Relaxed structures: I-42d CuBSe2(101) on P42/nmc HfO2(100)

2 cells of CuBSe2(101) on 3 of HfO2(100), with [010] along [001]; the film is strained by −2.3% and −2.7% in the plane and +2.0% along its normal. The learned potential PET-MAD placed the film on the substrate, for up to three pairs of terminations. DFT then relaxed up to 6 Å on each side of the interface, with the rest of the substrate held and the rest of the film rigid, and the same atoms of each slab alone.

The strained slab of I-42d CuBSe2(101) alone (16 B, 16 Cu and 32 Se atoms), relaxed in r2SCAN+rVV10:
64
Lattice="0 5.1523 0 -10.6927 0 0 0 0 30.72" pbc="T T F"
Se -1.962 0.824 6.566
Se -7.309 3.4 6.566
Cu -6.142 0.102 6.817
Cu -0.796 2.678 6.817
Cu -8.558 0.007 7.553
Cu -3.211 2.583 7.553
Se -5.233 1.567 8.23
Se -10.58 4.143 8.23
B -1.499 0.275 8.509
B -6.846 2.852 8.509
Se -8.464 1.718 9.143
Se -3.117 4.294 9.143
B -4.774 0.21 9.745
B -10.12 2.786 9.745
Se -0.987 1.514 10.086
Se -6.333 4.09 10.086
Cu -8.082 0.257 10.942
Cu -2.736 2.833 10.942
Se -4.391 1.262 11.5
Se -9.737 3.838 11.5
Cu -0.717 0.256 12.051
Cu -6.064 2.832 12.051
Se -7.803 1.502 12.908
Se -2.457 4.078 12.908
B -4.009 0.221 13.259
B -9.355 2.797 13.259
Se -0.3 1.714 13.851
Se -5.647 4.29 13.851
B -7.287 0.217 14.447
B -1.941 2.794 14.447
Se -3.492 1.5 14.799
Se -8.838 4.076 14.799
Cu -10.571 0.261 15.657
Cu -5.224 2.837 15.657
Se -6.875 1.256 16.212
Se -1.529 3.832 16.212
Cu -3.179 0.256 16.772
Cu -8.525 2.832 16.772
Se -10.264 1.502 17.629
Se -4.918 4.078 17.629
B -6.47 0.221 17.979
B -1.124 2.797 17.979
Se -2.762 1.714 18.572
Se -8.108 4.29 18.572
B -9.763 0.218 19.158
B -4.417 2.794 19.158
Se -5.967 1.506 19.512
Se -0.621 4.082 19.512
Cu -2.378 0.234 20.381
Cu -7.725 2.81 20.381
Se -9.401 1.243 20.921
Se -4.055 3.819 20.921
Cu -5.618 0.319 21.511
Cu -0.271 2.895 21.511
Se -2.053 1.573 22.293
Se -7.399 4.149 22.293
B -9.073 0.206 22.701
B -3.727 2.782 22.701
B -7.059 2.505 23.285
B -1.713 5.081 23.285
Se -5.279 1.672 23.44
Se -10.625 4.248 23.44
Se -8.529 1.534 24.157
Se -3.183 4.11 24.157

The interface (16 B, 16 Cu, 33 Hf, 66 O and 32 Se atoms), relaxed in r2SCAN+rVV10:
163
Lattice="0 5.1523 0 -10.6927 0 0 0 0 51.84" pbc="T T F"
O -8.911 0.911 6.803
O -5.347 0.911 6.803
O -1.782 0.911 6.803
O -8.912 3.343 6.869
O -5.348 3.343 6.869
O -1.783 3.343 6.869
Hf -7.129 2.046 7.143
Hf -3.565 2.046 7.143
Hf -0.001 2.046 7.143
Hf -8.91 4.676 8.408
Hf -5.346 4.676 8.408
Hf -1.782 4.676 8.408
O -10.692 0.693 8.655
O -7.127 0.693 8.655
O -3.563 0.693 8.655
O -7.129 3.313 8.702
O -3.565 3.313 8.702
O -0.001 3.313 8.702
O -8.912 4.135 10.468
O -5.348 4.135 10.468
O -1.784 4.135 10.468
O -8.91 1.568 10.624
O -5.346 1.568 10.624
O -1.782 1.568 10.624
Hf -10.691 2.522 10.634
Hf -7.126 2.522 10.634
Hf -3.562 2.522 10.634
Hf -8.911 0 12.308
Hf -5.346 0 12.308
Hf -1.782 0 12.308
O -7.128 1.038 12.308
O -3.564 1.038 12.308
O 0 1.038 12.308
O -7.128 3.615 12.308
O -3.564 3.615 12.308
O 0 3.615 12.308
O -8.911 1.538 14.09
O -5.346 1.538 14.09
O -1.782 1.538 14.09
Hf -7.128 2.576 14.09
Hf -3.564 2.576 14.09
Hf 0 2.576 14.09
O -8.911 4.114 14.09
O -5.346 4.114 14.09
O -1.782 4.114 14.09
Hf -8.911 0 15.872
Hf -5.346 0 15.872
Hf -1.782 0 15.872
O -7.128 1.038 15.872
O -3.564 1.038 15.872
O 0 1.038 15.872
O -7.128 3.615 15.872
O -3.564 3.615 15.872
O 0 3.615 15.872
O -8.911 1.538 17.654
O -5.346 1.538 17.654
O -1.782 1.538 17.654
Hf -7.128 2.576 17.654
Hf -3.564 2.576 17.654
Hf 0 2.576 17.654
O -8.911 4.114 17.654
O -5.346 4.114 17.654
O -1.782 4.114 17.654
Hf -8.911 0 19.436
Hf -5.346 0 19.436
Hf -1.782 0 19.436
O -7.128 1.038 19.436
O -3.564 1.038 19.436
O 0 1.038 19.436
O -7.128 3.615 19.436
O -3.564 3.615 19.436
O 0 3.615 19.436
O -8.909 1.566 21.128
O -5.342 1.569 21.124
O -1.786 1.57 21.123
Hf -7.125 2.523 21.122
Hf -3.562 2.533 21.126
Hf -0.002 2.522 21.117
O -8.915 4.134 21.261
O -5.344 4.136 21.271
O -1.793 4.139 21.268
O -0.007 0.75 23.04
O -7.143 3.375 23.03
O -3.559 3.37 23.049
O -0.01 3.371 23.024
O -7.115 0.761 23.054
O -3.57 0.753 23.087
Hf -8.908 4.734 23.288
Hf -5.347 4.738 23.305
Hf -1.791 4.727 23.314
Hf -7.122 2.11 24.59
Hf -3.57 2.111 24.62
Hf -0.007 2.094 24.562
O -8.929 3.411 24.847
O -5.37 3.407 24.841
O -8.906 0.977 24.867
O -5.361 0.96 24.931
O -1.766 0.96 24.904
O -1.769 3.402 24.872
Se -3.728 2.051 27.546
Se -9.177 4.707 27.473
Se -7.057 1.969 28.088
Se -1.699 4.554 28.131
B -5.285 1.11 28.304
B -10.612 3.743 28.401
B -8.62 0.88 28.892
B -3.232 3.478 28.92
Se -10.277 2.068 29.328
Se -4.939 4.628 29.295
Cu -6.718 3.312 30.043
Cu -1.357 0.74 30.063
Se -2.91 2.421 30.681
Se -8.247 5.009 30.666
Cu -4.599 0.847 31.172
Cu -9.932 3.445 31.188
Se -6.353 2.163 32.068
Se -1.004 4.739 32.077
B -7.897 0.871 32.43
B -2.551 3.448 32.434
Se -9.55 1.961 33.013
Se -4.203 4.537 33.013
B -0.497 0.881 33.609
B -5.843 3.458 33.609
Se -2.049 2.175 33.961
Se -7.395 4.752 33.961
Cu -3.781 0.838 34.819
Cu -9.127 3.414 34.819
Se -5.432 2.419 35.374
Se -0.085 4.995 35.374
Cu -7.082 0.843 35.934
Cu -1.735 3.419 35.934
Se -8.821 2.173 36.791
Se -3.474 4.75 36.791
B -10.373 0.878 37.141
B -5.027 3.455 37.141
Se -1.319 1.961 37.733
Se -6.665 4.537 37.733
B -2.959 0.881 38.329
B -8.305 3.458 38.329
Se -4.51 2.175 38.681
Se -9.856 4.752 38.681
Cu -6.243 0.838 39.539
Cu -0.896 3.414 39.539
Se -7.918 2.415 40.087
Se -2.572 4.991 40.087
Cu -9.585 0.859 40.633
Cu -4.239 3.435 40.633
Se -0.639 2.165 41.517
Se -5.986 4.741 41.517
B -2.199 0.888 41.847
B -7.545 3.464 41.847
Se -3.861 1.969 42.429
Se -9.207 4.545 42.429
B -5.471 0.843 43.091
B -0.124 3.419 43.091
Se -7.098 2.118 43.366
Se -1.751 4.694 43.366
Cu -9.12 1.111 44.016
Cu -3.774 3.687 44.016
Cu -0.833 1.009 44.769
Cu -6.179 3.585 44.769
Se -4.995 0.28 45.03
Se -10.341 2.856 45.03

The strained slab of I-42d CuBSe2(101) alone (16 B, 16 Cu and 32 Se atoms), relaxed in r2SCAN+rVV10:
64
Lattice="0 5.1523 0 -10.6927 0 0 0 0 30.72" pbc="T T F"
Se -3.829 2.166 6.57
Se -9.175 4.741 6.57
Se -7.065 2.004 7.268
Se -1.718 4.58 7.268
B -5.281 1.178 7.463
B -10.627 3.755 7.463
B -8.614 0.904 8.024
B -3.267 3.481 8.024
Se -10.279 2.107 8.44
Se -4.933 4.683 8.44
Cu -1.361 0.785 9.192
Cu -6.707 3.361 9.192
Se -2.933 2.44 9.796
Se -8.279 5.016 9.796
Cu -4.61 0.877 10.331
Cu -9.957 3.453 10.331
Se -6.375 2.18 11.201
Se -1.029 4.756 11.201
B -7.92 0.885 11.557
B -2.574 3.461 11.557
Se -9.572 1.973 12.144
Se -4.226 4.549 12.144
B -0.519 0.893 12.74
B -5.866 3.469 12.74
Se -2.071 2.187 13.092
Se -7.417 4.763 13.092
Cu -3.803 0.849 13.95
Cu -9.15 3.425 13.95
Se -5.454 2.431 14.505
Se -0.108 5.007 14.505
Cu -7.104 0.855 15.065
Cu -1.758 3.431 15.065
Se -8.843 2.185 15.922
Se -3.497 4.761 15.922
B -10.395 0.89 16.272
B -5.049 3.466 16.272
Se -1.341 1.973 16.864
Se -6.687 4.549 16.864
B -2.981 0.893 17.46
B -8.327 3.469 17.46
Se -4.532 2.187 17.812
Se -9.879 4.763 17.812
Cu -6.265 0.849 18.67
Cu -0.918 3.425 18.67
Se -7.94 2.426 19.218
Se -2.594 5.003 19.218
Cu -9.607 0.87 19.764
Cu -4.261 3.446 19.764
Se -0.661 2.177 20.648
Se -6.008 4.753 20.648
B -2.221 0.9 20.977
B -7.568 3.476 20.977
Se -3.883 1.981 21.56
Se -9.229 4.557 21.56
B -5.493 0.855 22.222
B -0.146 3.431 22.222
Se -7.12 2.13 22.497
Se -1.774 4.706 22.497
Cu -9.142 1.123 23.147
Cu -3.796 3.699 23.147
Cu -0.855 1.02 23.9
Cu -6.201 3.597 23.9
Se -5.017 0.292 24.161
Se -10.364 2.868 24.161
